Relaxed surfaces of Bi2TeSe2 (Pnma)

Miller indices refer to the conventional cell with roughly a = 11.9 Å, b = 4.2 Å, c = 11.8 Å. A slab's termination, or an adsorbate's site, needn't be the most stable one. Unless it was free, the lattice is the bulk crystal's, which may come from another functional.

A (100) slab (8 Bi, 8 Se and 4 Te atoms), relaxed in r2SCAN+rVV10:
20
Lattice="4.2047 0 0 0 11.7714 0 0 0 25.9354" pbc="T T F"
Se 3.154 9.431 7.147
Bi 1.051 11.092 8.025
Se 1.051 6.348 8.183
Te 3.154 1.755 9.046
Bi 3.154 7.664 9.446
Bi 1.051 4.003 10.214
Te 1.051 10.096 10.724
Se 3.154 5.421 11.473
Bi 3.154 0.627 11.754
Se 1.051 2.421 12.543
Se 3.154 8.306 13.393
Bi 1.051 6.513 14.182
Se 1.051 11.307 14.462
Te 3.154 4.21 15.211
Bi 3.154 9.889 15.722
Bi 1.051 1.778 16.489
Te 1.051 7.64 16.89
Se 3.154 0.463 17.753
Bi 3.154 5.206 17.91
Se 1.051 3.546 18.789

A (201) slab (16 Bi, 16 Se and 8 Te atoms), relaxed in r2SCAN+rVV10:
40
Lattice="4.2047 0 0 0 26.5768 0 0 0 25.2459" pbc="T T F"
Te 3.154 25.924 7.662
Bi 1.051 11.845 8.124
Te 3.154 14.59 8.158
Se 3.154 10.07 8.265
Bi 1.051 17.064 8.364
Se 3.154 19.02 8.543
Se 1.051 3.489 8.716
Se 3.154 6.685 9.107
Bi 1.051 0.763 9.585
Bi 3.154 23.775 9.56
Bi 3.154 4.225 10.489
Bi 1.051 7.915 10.58
Se 1.051 12.207 10.796
Se 1.051 21.146 10.969
Bi 3.154 14.171 11.073
Se 1.051 24.718 11.105
Te 1.051 16.658 11.207
Bi 3.154 19.338 11.331
Se 3.154 1.319 11.477
Te 1.051 5.739 12.542
Te 3.154 9.394 12.704
Se 1.051 13.815 13.769
Bi 1.051 22.373 13.915
Te 3.154 25.052 14.039
Se 3.154 16.993 14.141
Bi 1.051 0.963 14.173
Se 3.154 20.565 14.277
Se 3.154 2.927 14.45
Bi 3.154 7.219 14.666
Bi 1.051 10.909 14.757
Bi 3.154 14.371 15.661
Bi 1.051 17.936 15.686
Se 1.051 8.449 16.139
Se 3.154 11.645 16.53
Se 1.051 22.691 16.703
Bi 3.154 24.646 16.882
Se 1.051 5.064 16.981
Te 1.051 0.544 17.088
Bi 3.154 3.288 17.122
Te 1.051 15.786 17.584

A (301) slab (24 Bi, 24 Se and 12 Te atoms), relaxed in r2SCAN+rVV10 with the first 32 atoms held:
60
Lattice="4.2047 0 0 0 37.4053 0 0 0 28.8186" pbc="T T F"
Bi 3.154 31.634 11.58
Te 1.051 29.08 11.813
Bi 1.051 12.749 12.102
Se 1.051 24.64 12.243
Bi 3.154 26.572 12.165
Bi 1.051 20.265 12.374
Bi 3.154 9.01 12.564
Se 3.154 4.635 12.695
Bi 1.051 2.703 12.772
Bi 3.154 16.526 12.835
Te 3.154 0.195 13.125
Bi 1.051 35.046 13.358
Se 1.051 10.474 13.827
Se 3.154 13.607 13.77
Se 3.154 33.337 14.128
Te 3.154 22.009 14.211
Te 1.051 18.38 14.608
Se 1.051 7.051 14.69
Se 1.051 26.781 15.049
Se 3.154 29.914 14.991
Bi 3.154 5.342 15.461
Te 1.051 2.788 15.694
Bi 3.154 0.28 16.046
Bi 1.051 23.862 15.983
Se 1.051 35.753 16.124
Bi 1.051 31.378 16.255
Bi 3.154 20.124 16.445
Se 3.154 15.749 16.576
Bi 1.051 13.817 16.653
Bi 3.154 27.639 16.716
Te 3.154 11.308 17.005
Bi 1.051 8.754 17.238
Se 3.154 7.077 7.492
Bi 1.051 8.642 8.555
Se 3.154 30.952 8.823
Bi 1.051 29.029 8.952
Te 3.154 26.513 9.247
Se 1.051 3.174 9.6
Bi 1.051 23.855 9.638
Bi 3.154 5.022 9.744
Se 3.154 22.117 9.999
Te 3.154 10.768 10.232
Se 1.051 33.392 10.872
Te 1.051 7.154 11.011
Se 3.154 18.773 11.142
Se 1.051 15.606 11.187
Se 3.154 24.783 17.631
Se 1.051 21.616 17.676
Te 3.154 33.234 17.808
Se 3.154 6.997 17.947
Te 1.051 29.62 18.586
Se 1.051 18.271 18.82
Bi 1.051 35.367 19.075
Bi 3.154 16.534 19.181
Se 3.154 37.214 19.219
Te 1.051 13.875 19.572
Bi 3.154 11.36 19.866
Se 1.051 9.437 19.996
Bi 3.154 31.747 20.264
Se 1.051 33.312 21.326
